Relaxed crystal structures

LiFe2(PO4)2 (Cm), relaxed in r2SCAN+U:
{"group": "Cm", "cell": {"a": 8.048, "b": 5.388, "c": 6.257, "beta": 91.07}, "sites": [["Li", "2a", 0, 0, 0], ["Fe", "2a", 0.3303, 0, 0.743], ["Fe", "2a", 0.3331, 0, 0.2667], ["P", "2a", 0.6751, 0, 0.0095], ["P", "2a", 0.9775, 0, 0.4976], ["O", "2a", 0.0791, 0, 0.7056], ["O", "2a", 0.0874, 0, 0.2992], ["O", "2a", 0.5666, 0, 0.2054], ["O", "2a", 0.5733, 0, 0.8056], ["O", "4b", 0.2943, 0.2686, 0.0169], ["O", "4b", 0.3651, 0.2656, 0.4901]]}

LiFeP2O7 (C2), relaxed in r2SCAN+U:
{"group": "C2", "cell": {"a": 6.523, "b": 8.125, "c": 4.512, "beta": 103.65}, "sites": [["Li", "2a", 0, 0.7, 0], ["Fe", "2a", 0, 0.3248, 0], ["P", "4c", 0.2083, -0.0101, 0.4103], ["O", "2b", 0, 0.9244, 0.5], ["O", "4c", 0.3724, 0.0064, 0.7116], ["O", "4c", 0.1697, 0.1551, 0.2539], ["O", "4c", 0.2492, 0.8534, 0.199]]}

FeP2O7 (C2), relaxed in r2SCAN+U:
{"group": "C2", "cell": {"a": 6.588, "b": 7.924, "c": 4.538, "beta": 103.08}, "sites": [["Fe", "2a", 0, 0.3248, 0], ["P", "4c", 0.1964, -0.0339, 0.4063], ["O", "2b", 0, 0.8815, 0.5], ["O", "4c", 0.3611, -0.0091, 0.6974], ["O", "4c", 0.1334, 0.1382, 0.2697], ["O", "4c", 0.2561, 0.8427, 0.1856]]}

LiFe2O2(PO4) (C222), relaxed in r2SCAN+U:
{"group": "C222", "cell": {"a": 11.545, "b": 4.106, "c": 4.135}, "sites": [["P", "2a", 0, 0, 0], ["Li", "2c", 0.5, 0, 0.5], ["Fe", "4k", 0.25, 0.25, 0.2478], ["O", "4k", 0.25, 0.25, 0.736], ["O", "8l", 0.0777, 0.2164, 0.2131]]}

Li2Fe2(PO4)(P2O7) (Cm), relaxed in r2SCAN+U:
{"group": "Cm", "cell": {"a": 8.162, "b": 5.373, "c": 8.987, "beta": 91.01}, "sites": [["Li", "2a", 0.006, 0, 0], ["Li", "2a", 0.3278, 0, 0.5106], ["Fe", "2a", 0.3394, 0, 0.1854], ["Fe", "2a", 0.3359, 0, 0.8251], ["P", "2a", 0.6791, 0, 0.0135], ["P", "2a", 0.9711, 0, 0.3452], ["P", "2a", 0.9642, 0, 0.663], ["O", "2a", 0.096, 0, 0.2216], ["O", "2a", 0.0878, 0, 0.7912], ["O", "2a", 0.5723, 0, 0.1503], ["O", "2a", 0.5771, 0, 0.8733], ["O", "2a", 0.0674, 0, 0.504], ["O", "4b", 0.2979, 0.2691, 0.0182], ["O", "4b", 0.368, 0.2631, 0.3414], ["O", "4b", 0.365, 0.2631, 0.6569]]}

Li2Fe2(PO4)(P2O7) (Amm2), relaxed in r2SCAN+U:
{"group": "Amm2", "cell": {"a": 8.88, "b": 5.385, "c": 8.195}, "sites": [["Li", "2a", 0, 0, 0.668], ["Li", "2b", 0.5, 0, 0.9917], ["Fe", "4c", 0.1764, 0, 0.0016], ["P", "2a", 0, 0, 0.3426], ["P", "4c", 0.3393, 0, 0.631], ["O", "2b", 0.5, 0, 0.7299], ["O", "4c", 0.1401, 0, 0.2388], ["O", "4c", 0.2127, 0, 0.7557], ["O", "4d", 0, 0.2296, 0.4617], ["O", "8f", 0.3399, 0.2365, 0.5301]]}

Li2Fe2(PO4)(P2O7) (P1), relaxed in r2SCAN+U:
{"group": "P1", "cell": {"a": 4.943, "b": 4.936, "c": 8.781, "alpha": 93.05, "beta": 88.56, "gamma": 66.95}, "sites": [["Li", "1a", 0.006, 0.006, 0], ["Li", "1a", 0.6408, 0.606, 0.6425], ["Fe", "1a", 0.3218, 0.3598, 0.1963], ["Fe", "1a", 0.3676, 0.3042, 0.8156], ["P", "1a", 0.6834, 0.6794, 0.0066], ["P", "1a", 0.9359, 1.0092, 0.3404], ["P", "1a", 1.0235, 0.9213, 0.6549], ["O", "1a", 0.0819, 0.1172, 0.2158], ["O", "1a", 0.1012, 0.0889, 0.7856], ["O", "1a", 0.557, 0.5797, 0.1417], ["O", "1a", 0.5958, 0.5615, 0.8604], ["O", "1a", 0.0394, 0.093, 0.5032], ["O", "1a", 0.0263, 0.57, 0.0077], ["O", "1a", 0.5668, 0.0252, 0.0144], ["O", "1a", 0.0382, 0.6763, 0.328], ["O", "1a", 0.6032, 0.162, 0.3453], ["O", "1a", 0.2425, 0.6046, 0.632], ["O", "1a", 0.7053, -0.0426, 0.6726]]}

Li2Fe2(PO4)(P2O7) (Cm), relaxed in PBE+U:
{"group": "Cm", "cell": {"a": 8.267, "b": 5.424, "c": 9.181, "beta": 91.25}, "sites": [["Li", "2a", 0.006, 0, 0], ["Li", "2a", 0.3322, 0, 0.5143], ["Fe", "2a", 0.3422, 0, 0.1911], ["Fe", "2a", 0.3379, 0, 0.8252], ["P", "2a", 0.6794, 0, 0.0194], ["P", "2a", 0.9757, 0, 0.3497], ["P", "2a", 0.9676, 0, 0.6648], ["O", "2a", 0.1004, 0, 0.2283], ["O", "2a", 0.0908, 0, 0.792], ["O", "2a", 0.5727, 0, 0.1546], ["O", "2a", 0.5769, 0, 0.8809], ["O", "2a", 0.0713, 0, 0.5074], ["O", "4b", 0.2977, 0.2691, 0.024], ["O", "4b", 0.3726, 0.2631, 0.3455], ["O", "4b", 0.3692, 0.2629, 0.6582]]}

LiFeP2O7 (C2), relaxed in PBE+U:
{"group": "C2", "cell": {"a": 6.608, "b": 8.231, "c": 4.56, "beta": 103.83}, "sites": [["Li", "2a", 0, 0.7, 0], ["Fe", "2a", 0, 0.3241, 0], ["P", "4c", 0.2078, -0.0104, 0.4097], ["O", "2b", 0, 0.9243, 0.5], ["O", "4c", 0.3723, 0.0055, 0.711], ["O", "4c", 0.1699, 0.1545, 0.254], ["O", "4c", 0.2474, 0.8533, 0.1985]]}
